Relaxed structures from a DFT study of N on O's site at the threading screw (c-type) dislocation in ZnO (P63mc)

They can include metastable forms and reference structures, such as a clean host or a free molecule. Learned potentials proposed many of the starting structures, and made any amorphous part.

The defect in the dipole's cell (NO335Zn336, net moment 1 μB), relaxed in r2SCAN:
672
Lattice="17.7143 -19.567 2.6031 20.9673 19.567 -2.603 0 0 10.4225" pbc="T T T"
O 27.65 12.124 -1.485
O 18.045 12.111 -1.394
O 16.445 14.887 -1.387
O 21.233 12.128 -1.26
O 24.446 12.13 -1.291
O 19.614 14.962 -1.151
Zn 14.754 10.244 -1.062
O 22.837 14.952 -1.095
Zn 16.394 7.483 -0.852
Zn 27.7 10.242 -0.909
Zn 16.376 12.995 -0.855
Zn 26.089 7.435 -0.775
Zn 18.003 10.241 -0.789
O 21.209 17.765 -0.828
Zn 19.612 7.44 -0.665
Zn 21.229 10.246 -0.672
Zn 24.466 10.246 -0.712
Zn 26.09 13.043 -0.699
Zn 17.993 4.654 -0.576
Zn 22.854 7.443 -0.639
Zn 22.845 13.045 -0.589
Zn 19.606 13.055 -0.641
Zn 24.494 4.639 -0.534
Zn 21.237 4.654 -0.476
Zn 17.96 15.847 -0.538
Zn 21.216 15.838 -0.396
Zn 19.629 1.88 -0.231
Zn 22.877 1.874 -0.221
O 5.121 4.651 -0.106
O 32.279 1.876 0.026
Zn 24.443 -0.892 0.13
Zn 1.862 0.902 0.101
Zn 5.107 0.892 0.101
Zn 37.285 0.896 0.146
O 8.3 4.774 0.09
Zn 14.6 -0.886 0.19
Zn 8.308 0.848 0.196
O 9.765 2.127 0.179
O 34.025 4.651 0.23
Zn 27.637 -0.851 0.255
Zn 33.944 0.891 0.256
O 9.991 7.458 0.423
Zn 16.348 -3.661 0.523
Zn 6.723 3.666 0.505
O 11.455 -4.642 0.622
Zn 26.056 -3.666 0.553
O 11.646 4.646 0.609
O 11.597 10.262 0.569
O 30.977 -4.65 0.688
O 30.805 4.653 0.702
Zn 30.827 -1.459 0.81
Zn 11.537 1.543 0.759
O 13.214 7.467 0.79
Zn 27.607 -6.57 0.948
Zn 13.132 -3.586 0.863
Zn 32.476 3.588 0.939
Zn 9.825 3.924 0.931
Zn 8.278 6.58 0.86
O 29.24 7.45 0.919
O 14.811 10.276 0.919
Zn 29.16 -3.915 1.003
O 8.279 -4.612 1.095
O 13.445 1.994 1.087
O 14.834 4.697 1.142
O 16.427 7.47 1.127
O 27.631 10.246 1.069
O 16.408 13.105 1.12
Zn 11.567 -6.496 1.247
O 32.706 -1.976 1.185
O 9.955 -1.713 1.207
O 27.62 4.624 1.164
Zn 11.538 6.526 1.222
O 26.026 7.442 1.201
O 18.022 10.28 1.189
Zn 30.864 -6.52 1.328
O 29.305 1.744 1.253
O 19.614 7.438 1.313
O 22.826 7.442 1.341
O 21.222 10.267 1.306
O 24.429 10.272 1.266
O 19.62 13.1 1.337
O 26.038 13.091 1.282
Zn 9.951 -9.322 1.385
O 5.097 -4.615 1.41
O 17.995 4.61 1.404
O 24.442 4.614 1.449
Zn 30.919 6.497 1.353
Zn 13.138 9.341 1.388
O 22.826 13.086 1.388
O 18.006 15.919 1.438
Zn 9.973 -3.69 1.514
O 21.217 4.617 1.505
Zn 29.303 9.314 1.542
Zn 8.35 -6.511 1.619
O 6.707 -1.811 1.585
O 26.068 1.806 1.632
Zn 29.314 3.711 1.585
Zn 14.738 12.141 1.55
O 21.218 15.893 1.582
Zn 32.466 -3.833 1.746
O 3.488 -1.809 1.747
O 35.67 -1.766 1.723
O 16.357 1.77 1.668
Zn 13.148 3.828 1.66
Zn 27.692 6.514 1.711
Zn 14.754 6.588 1.658
Zn 16.366 9.35 1.707
O 19.596 1.805 1.751
O 22.841 1.807 1.761
Zn 26.063 9.31 1.806
Zn 17.974 12.14 1.838
Zn 27.666 12.082 1.755
Zn 16.326 14.956 1.814
Zn 17.973 6.519 1.906
Zn 19.596 9.322 1.894
Zn 22.835 9.322 1.932
Zn 24.452 12.122 1.94
Zn 6.756 -3.742 2.01
Zn 16.336 3.723 1.999
Zn 21.216 6.523 2.012
Zn 24.456 6.519 1.956
Zn 21.21 12.122 1.971
O 17.93 -0.993 2.087
O 21.209 -0.981 2.079
O 24.48 -0.986 2.118
O 1.861 0.981 2.084
O 5.128 0.984 2.089
O 37.269 0.994 2.129
Zn 26.096 3.737 2.06
Zn 19.577 14.925 2.083
Zn 22.829 14.91 2.135
Zn 3.502 -3.735 2.178
O 14.566 -1.049 2.224
Zn 30.518 0.698 2.219
O 8.353 1.013 2.197
Zn 19.587 3.733 2.181
Zn 22.839 3.732 2.195
O 27.723 -1.019 2.255
Zn 8.259 -0.924 2.281
Zn 11.06 -0.641 2.265
Zn 27.634 0.92 2.322
Zn 14.636 0.959 2.29
O 33.917 1.058 2.288
O 19.578 -14.917 2.441
O 19.58 -3.753 2.367
O 22.835 -3.751 2.389
Zn 5.117 -0.957 2.446
Zn 33.965 -0.941 2.368
Zn 21.195 17.693 2.394
O 16.31 -14.92 2.535
O 16.326 -3.754 2.501
O 26.089 -3.753 2.542
Zn 1.872 -0.949 2.494
Zn 37.295 -0.947 2.498
Zn 17.966 0.947 2.458
Zn 21.217 0.949 2.49
Zn 24.468 0.955 2.473
O 6.749 3.756 2.496
O 17.957 -12.134 2.633
O 21.205 -12.122 2.603
O 19.585 -9.327 2.64
O 17.966 -6.53 2.611
O 21.205 -6.528 2.556
O 24.422 -12.081 2.725
O 22.818 -9.308 2.674
O 24.456 -6.533 2.657
O 11.543 1.121 2.702
O 14.714 -12.118 2.82
O 16.35 -9.34 2.757
O 14.726 -6.572 2.817
Zn 19.574 -1.829 2.8
Zn 22.835 -1.826 2.82
N 31.01 -1.04 2.814
Zn 3.492 1.826 2.809
O 8.348 6.567 2.837
O 26.072 -9.334 2.864
O 27.68 -6.555 2.924
O 13.081 -3.796 2.851
Zn 16.298 -1.807 2.854
Zn 6.714 1.825 2.918
Zn 35.648 1.809 2.917
O 32.426 3.791 2.93
O 9.949 3.85 2.883
Zn 17.962 -15.884 3.016
Zn 21.2 -15.888 2.996
O 13.102 -9.319 3.02
O 29.293 -3.846 2.955
Zn 26.075 -1.82 2.956
O 9.99 9.318 3.021
O 11.47 -12.114 3.128
Zn 17.977 -4.623 3.122
Zn 21.203 -4.623 3.064
Zn 5.097 4.631 3.114
Zn 14.727 -15.905 3.186
Zn 19.591 -13.086 3.185
Zn 22.807 -13.085 3.233
Zn 19.597 -7.445 3.228
O 11.492 -6.506 3.228
Zn 24.432 -4.624 3.151
Zn 9.817 1.92 3.223
O 11.601 6.496 3.205
Zn 16.363 -13.091 3.289
Zn 17.991 -10.278 3.302
Zn 21.201 -10.264 3.266
Zn 22.808 -7.427 3.258
O 30.931 -6.49 3.311
Zn 14.778 -4.673 3.319
Zn 29.271 -1.9 3.258
O 30.846 6.508 3.334
Zn 24.4 -10.232 3.389
O 9.883 -9.31 3.364
Zn 16.394 -7.462 3.351
Zn 26.012 -7.455 3.446
Zn 13.197 -1.934 3.413
Zn 8.252 4.682 3.396
Zn 34.126 4.664 3.397
O 13.207 9.294 3.367
Zn 13.143 -13.078 3.538
Zn 14.769 -10.262 3.488
Zn 27.589 -4.662 3.464
O 9.768 -3.836 3.483
Zn 32.545 1.924 3.481
O 29.247 9.316 3.522
O 14.817 12.114 3.527
Zn 27.642 -10.238 3.646
Zn 13.168 -7.451 3.649
O 8.251 -6.546 3.599
O 13.142 3.586 3.629
O 29.112 3.848 3.556
O 14.789 6.46 3.633
Zn 9.925 7.449 3.641
O 32.499 -3.594 3.712
O 27.604 6.557 3.691
O 16.41 9.289 3.684
O 27.632 12.11 3.733
Zn 11.554 -10.264 3.798
Zn 29.249 -7.426 3.755
Zn 11.547 -4.621 3.82
O 26.021 9.327 3.785
Zn 11.54 10.262 3.803
O 18.022 12.118 3.815
O 16.433 14.95 3.788
Zn 30.819 -4.627 3.948
Zn 11.475 4.642 3.862
Zn 30.894 4.616 3.905
O 18.001 6.466 3.885
O 24.422 6.481 3.937
O 19.62 9.294 3.872
O 22.828 9.306 3.911
O 24.439 12.145 3.919
Zn 9.952 -7.455 4.015
O 6.679 -3.648 3.999
O 11.348 -1.378 3.975
O 30.662 1.378 3.997
O 16.373 3.647 3.977
O 21.215 6.483 3.99
Zn 13.122 7.443 4.038
O 21.228 12.126 3.951
O 26.022 3.655 4.05
Zn 29.306 7.447 4.134
Zn 14.749 10.249 4.15
O 19.618 14.948 4.066
O 22.842 14.955 4.116
O 3.465 -3.674 4.157
O 19.592 3.677 4.159
O 22.809 3.676 4.175
O 8.179 -0.793 4.261
O 14.617 0.841 4.29
O 27.504 0.796 4.305
Zn 12.778 1.728 4.347
Zn 14.689 4.612 4.334
Zn 27.687 10.231 4.311
Zn 16.36 13.055 4.324
Zn 8.274 -4.762 4.377
Zn 9.558 -2.142 4.354
Zn 32.176 -1.69 4.397
O 5.058 -0.878 4.425
O 34.019 -0.824 4.37
O 17.938 0.89 4.434
Zn 28.882 2.138 4.395
Zn 27.612 4.764 4.449
Zn 16.349 7.436 4.355
Zn 26.041 7.482 4.444
Zn 17.977 10.242 4.412
O 21.227 17.759 4.377
O 1.849 -0.889 4.473
O 37.293 -0.883 4.476
O 21.185 0.893 4.468
O 24.393 0.878 4.452
Zn 19.584 7.44 4.541
Zn 21.212 10.245 4.539
Zn 24.445 10.265 4.501
Zn 26.083 13.055 4.514
Zn 5.102 -4.654 4.636
Zn 17.939 4.641 4.637
Zn 22.827 7.451 4.574
Zn 19.595 13.041 4.568
Zn 22.835 13.05 4.623
Zn 21.198 4.658 4.734
Zn 24.438 4.655 4.676
Zn 17.965 15.821 4.682
O 16.353 -1.874 4.843
O 19.598 -1.874 4.782
O 22.857 -1.877 4.802
O 3.521 1.875 4.791
Zn 16.245 1.857 4.798
Zn 21.219 15.834 4.811
Zn 6.675 -1.871 4.907
O 26.141 -1.869 4.941
Zn 35.617 -1.86 4.868
O 6.817 1.863 4.902
Zn 26.003 1.874 4.948
O 35.696 1.888 4.905
O 17.956 -15.811 4.996
O 21.211 -15.817 4.977
O 21.224 -4.649 5.044
Zn 3.467 -1.88 4.983
Zn 19.555 1.877 4.971
Zn 22.799 1.88 4.996
O 17.969 -4.648 5.101
O 24.491 -4.649 5.134
O 5.152 4.643 5.098
O 14.703 -15.812 5.165
O 19.596 -13.037 5.164
O 22.834 -13.03 5.214
O 21.218 -10.237 5.245
O 19.599 -7.443 5.208
O 22.846 -7.431 5.238
O 29.446 -1.883 5.212
O 10.144 1.883 5.154
O 16.345 -13.036 5.268
O 17.986 -10.258 5.28
O 16.383 -7.484 5.329
O 14.792 -4.769 5.299
Zn 17.983 -0.888 5.309
Zn 21.225 -0.899 5.306
Zn 24.478 -0.893 5.343
Zn 1.89 0.902 5.312
Zn 5.149 0.893 5.317
Zn 37.33 0.895 5.35
Zn 17.952 -17.735 5.428
O 24.453 -10.224 5.366
O 26.09 -7.451 5.423
O 27.743 -4.658 5.434
O 13.327 -2.121 5.388
Zn 27.808 -0.888 5.431
Zn 14.784 -0.843 5.405
Zn 8.492 0.887 5.401
O 8.408 4.651 5.366
O 34.126 4.768 5.38
O 13.108 -13.002 5.514
O 14.732 -10.232 5.467
Zn 34.136 0.85 5.484
O 32.649 2.103 5.452
O 13.102 -7.453 5.632
Zn 19.604 -3.676 5.6
Zn 22.842 -3.681 5.616
O 10.005 7.445 5.62
Zn 19.589 -14.941 5.672
O 29.339 -7.455 5.735
Zn 16.369 -3.662 5.713
Zn 6.743 3.663 5.736
Zn 16.36 -14.945 5.771
Zn 21.203 -12.118 5.835
O 11.495 -10.253 5.779
Zn 17.997 -6.48 5.836
Zn 21.214 -6.478 5.79
O 11.447 -4.639 5.818
Zn 26.075 -3.663 5.784
O 11.635 4.643 5.835
O 11.598 10.248 5.782
Zn 17.992 -12.137 5.866
Zn 19.601 -9.3 5.872
Zn 22.811 -9.284 5.911
Zn 24.443 -6.474 5.893
O 30.969 -4.643 5.92
O 30.794 4.646 5.904
Zn 14.78 -12.115 6.04
Zn 24.397 -12.095 5.971
Zn 16.403 -9.333 5.991
O 9.879 -7.456 5.998
Zn 11.555 -1.538 5.969
Zn 30.873 1.533 6.012
O 13.202 7.443 6.014
Zn 26.038 -9.304 6.096
Zn 14.814 -6.575 6.069
Zn 27.663 -6.492 6.142
Zn 13.268 -3.918 6.14
Zn 29.287 -3.583 6.137
Zn 9.959 3.587 6.075
Zn 8.332 6.495 6.055
O 29.232 7.476 6.117
O 14.809 10.252 6.128
Zn 13.165 -9.324 6.249
Zn 32.608 3.902 6.218
O 9.648 -1.989 6.297
O 28.979 1.995 6.344
O 14.811 4.613 6.307
O 16.41 7.438 6.331
O 27.646 10.289 6.29
O 16.448 13.018 6.304
Zn 11.559 -12.13 6.371
Zn 11.556 -6.519 6.43
O 8.258 -4.689 6.353
O 13.136 1.715 6.418
O 27.599 4.703 6.424
O 26.016 7.478 6.422
O 18.03 10.238 6.39
O 32.485 -1.709 6.479
Zn 11.523 6.497 6.459
Zn 30.904 6.521 6.538
O 19.618 7.428 6.521
O 21.229 10.264 6.518
O 24.431 10.287 6.48
O 19.632 13.086 6.549
O 26.055 13.108 6.493
Zn 9.954 -9.329 6.594
Zn 30.854 -6.491 6.563
O 5.096 -4.603 6.616
O 17.994 4.615 6.62
O 22.829 7.443 6.553
Zn 13.139 9.319 6.597
O 22.838 13.091 6.601
Zn 13.118 3.692 6.725
O 21.222 4.615 6.715
O 24.44 4.615 6.656
Zn 14.749 12.118 6.744
O 18.029 15.914 6.671
Zn 32.454 -3.686 6.795
O 16.383 1.813 6.795
Zn 14.741 6.511 6.831
Zn 29.311 9.337 6.754
O 21.242 15.895 6.79
Zn 8.339 -6.58 6.868
Zn 9.946 -3.822 6.871
O 6.737 -1.764 6.88
O 35.728 -1.814 6.867
O 26.072 1.772 6.922
Zn 29.283 3.824 6.934
Zn 16.364 9.319 6.907
O 3.499 -1.802 6.965
O 19.6 1.811 6.954
O 22.839 1.806 6.978
Zn 27.683 6.589 6.959
Zn 26.073 9.351 7.026
Zn 17.972 6.523 7.115
Zn 19.61 9.307 7.106
Zn 22.844 9.323 7.144
Zn 18.01 12.084 7.05
Zn 16.431 14.811 7.059
Zn 6.756 -3.718 7.21
Zn 16.335 3.743 7.221
Zn 21.221 6.52 7.224
Zn 24.46 6.52 7.169
Zn 21.229 12.118 7.184
Zn 24.471 12.138 7.152
O 17.963 -0.982 7.298
O 21.227 -0.979 7.29
O 24.496 -0.994 7.329
O 1.886 0.982 7.296
O 5.161 0.997 7.302
O 37.304 0.985 7.339
Zn 26.093 3.722 7.263
Zn 19.614 14.911 7.291
Zn 22.857 14.916 7.347
O 17.973 -17.686 7.41
Zn 3.504 -3.73 7.396
O 14.739 -1.01 7.407
O 8.526 1.052 7.436
Zn 19.591 3.736 7.387
Zn 22.843 3.731 7.413
Zn 8.458 -0.955 7.503
O 27.851 -1.049 7.48
Zn 31.37 -0.638 7.527
Zn 12.031 0.645 7.477
Zn 14.832 0.927 7.493
Zn 27.786 0.951 7.545
O 34.078 1.007 7.484
O 22.849 -3.757 7.597
O 19.597 -3.749 7.581
Zn 34.174 -0.933 7.567
Zn 21.251 17.69 7.613
O 19.601 -14.917 7.653
O 16.344 -3.752 7.704
Zn 37.324 -0.955 7.699
Zn 1.881 -0.948 7.708
Zn 5.128 -0.943 7.672
Zn 24.461 0.944 7.701
Zn 17.973 0.959 7.655
Zn 21.214 0.951 7.702
O 6.764 3.755 7.715
O 16.344 -14.909 7.752
O 17.977 -12.129 7.845
O 21.225 -12.128 7.815
O 17.978 -6.531 7.818
O 21.217 -6.534 7.768
O 26.1 -3.755 7.764
O 24.464 -12.126 7.946
O 19.598 -9.329 7.851
O 22.836 -9.324 7.889
O 24.463 -6.534 7.871
O 11.548 -1.118 7.913
O 14.752 -12.075 8.02
O 16.368 -9.327 7.969
O 14.747 -6.561 8.046
Zn 19.599 -1.825 8.016
Zn 22.851 -1.833 8.028
O 30.882 1.126 7.963
Zn 3.519 1.832 8.016
O 8.361 6.571 8.031
O 26.078 -9.343 8.072
O 27.696 -6.571 8.117
O 13.143 -3.846 8.092
O 29.342 -3.795 8.128
Zn 16.377 -1.822 8.127
Zn 26.123 -1.807 8.109
Zn 6.795 1.809 8.067
O 10.01 3.798 8.064
Zn 17.985 -15.884 8.229
Zn 21.223 -15.888 8.206
O 13.107 -9.308 8.23
Zn 35.724 1.826 8.181
O 32.49 3.839 8.171
O 9.983 9.314 8.233
Zn 17.997 -4.626 8.322
Zn 21.219 -4.628 8.275
Zn 5.113 4.622 8.336
Zn 14.752 -15.894 8.379
Zn 19.606 -13.087 8.398
Zn 22.824 -13.094 8.448
O 11.482 -12.1 8.354
Zn 19.607 -7.447 8.439
O 11.492 -6.488 8.414
Zn 24.445 -4.624 8.372
Zn 13.275 -1.916 8.434
O 11.599 6.506 8.44
Zn 16.378 -13.08 8.497
Zn 18.003 -10.276 8.517
Zn 21.212 -10.269 8.478
Zn 22.821 -7.439 8.468
O 30.925 -6.508 8.543
Zn 32.604 1.909 8.511
Zn 8.313 4.673 8.533
O 30.846 6.498 8.52
Zn 24.42 -10.264 8.593
O 9.887 -9.283 8.575
Zn 16.415 -7.458 8.578
Zn 26.026 -7.459 8.644
Zn 14.841 -4.676 8.605
Zn 27.643 -4.668 8.6
Zn 9.895 1.936 8.626
O 13.208 9.307 8.577
Zn 14.784 -10.231 8.705
Zn 29.216 -1.928 8.67
O 13.324 3.837 8.696
Zn 34.187 4.673 8.681
O 29.251 9.301 8.733
O 14.829 12.106 8.727
Zn 13.193 -12.997 8.766
Zn 13.169 -7.438 8.85
O 8.303 -6.452 8.843
O 32.646 -3.831 8.772
O 9.949 -3.58 8.84
O 14.841 6.547 8.812
Zn 27.643 -10.257 8.854
O 29.294 3.594 8.902
O 27.658 6.467 8.933
Zn 9.921 7.446 8.862
O 16.431 9.32 8.888
Zn 11.555 -10.242 9.012
Zn 29.246 -7.441 8.975
Zn 11.545 4.622 9.033
O 26.045 9.298 9.002
Zn 11.534 10.25 9.012
Zn 11.617 -4.634 9.072
Zn 30.867 -4.618 9.113
O 18.023 6.477 9.098
O 24.446 6.469 9.147
O 19.637 9.291 9.086
O 22.84 9.3 9.123
Zn 9.97 -7.432 9.248
O 6.717 -3.641 9.189
O 31.062 -1.354 9.246
O 11.743 1.379 9.188
O 16.414 3.65 9.211
O 26.067 3.645 9.241
Zn 30.964 4.637 9.151
O 21.237 6.479 9.202
Zn 13.139 7.452 9.23
O 3.496 -3.672 9.374
O 19.63 3.675 9.367
O 22.849 3.674 9.39
Zn 29.323 7.436 9.365
Zn 8.402 -4.604 9.545
O 8.474 -0.836 9.503
O 14.913 0.794 9.474
Zn 6.741 -7.425 9.564
Zn 32.832 -2.141 9.648
Zn 10.315 -1.722 9.559
O 5.15 -0.886 9.649
O 34.222 -0.812 9.556
O 27.814 0.832 9.551
O 18.036 0.88 9.635
Zn 29.634 1.734 9.608
Zn 13.534 2.143 9.566
Zn 27.743 4.613 9.614
Zn 14.819 4.763 9.589
O 1.898 -0.891 9.687
O 37.363 -0.877 9.679
O 21.249 0.893 9.681
O 24.497 0.886 9.678
Zn 5.151 -4.634 9.849
Zn 6.845 -1.851 10.01
O 19.57 -1.872 9.998
O 22.833 -1.878 10.01
O 3.489 1.876 9.998
O 16.275 -1.861 10.112
O 26.076 -1.881 10.099
O 6.737 1.878 10.056
Zn 16.419 1.873 10.117
Zn 26.187 1.852 10.057
O 17.97 -15.812 10.21
O 21.222 -15.811 10.186
Zn 3.533 -1.872 10.187
Zn 35.754 -1.876 10.171
O 35.611 1.863 10.166
O 17.939 -4.642 10.306
O 21.204 -4.648 10.255
O 14.72 -15.811 10.369
O 19.592 -13.031 10.376
O 22.831 -13.04 10.427
O 19.58 -7.438 10.419
O 22.828 -7.436 10.447
O 24.462 -4.654 10.352
O 12.947 -1.882 10.365
O 16.346 -13.027 10.478
O 17.969 -10.24 10.495
O 21.208 -10.238 10.457
Zn 17.943 -0.891 10.526
Zn 21.203 -0.899 10.518
Zn 17.979 -17.736 10.643
O 24.436 -10.241 10.57
O 26.049 -7.492 10.623
O 16.34 -7.44 10.554
O 27.64 -4.773 10.581
O 14.682 -4.65 10.575
O 29.095 -2.131 10.646
O 13.125 -13.005 10.743
O 14.727 -10.223 10.683
O 13.085 -7.444 10.829
Zn 19.583 -3.677 10.81
Zn 22.821 -3.68 10.83
Zn 19.601 -14.936 10.883
Zn 16.377 -14.935 10.974
Zn 21.205 -12.119 11.046
O 11.493 -10.249 10.99
O 29.321 -7.461 10.959
Zn 21.2 -6.478 11
Zn 17.991 -12.123 11.076
Zn 19.595 -9.296 11.084
Zn 22.805 -9.29 11.118
Zn 17.982 -6.471 11.055
Zn 24.426 -6.482 11.098
Zn 24.404 -12.114 11.169
Zn 16.387 -9.299 11.204
O 9.888 -7.445 11.224
Zn 14.792 -12.1 11.266
Zn 26.018 -9.335 11.307
Zn 14.758 -6.493 11.265
Zn 13.16 -9.307 11.463
Zn 11.556 -12.128 11.571
O 17.939 -17.69 12.625
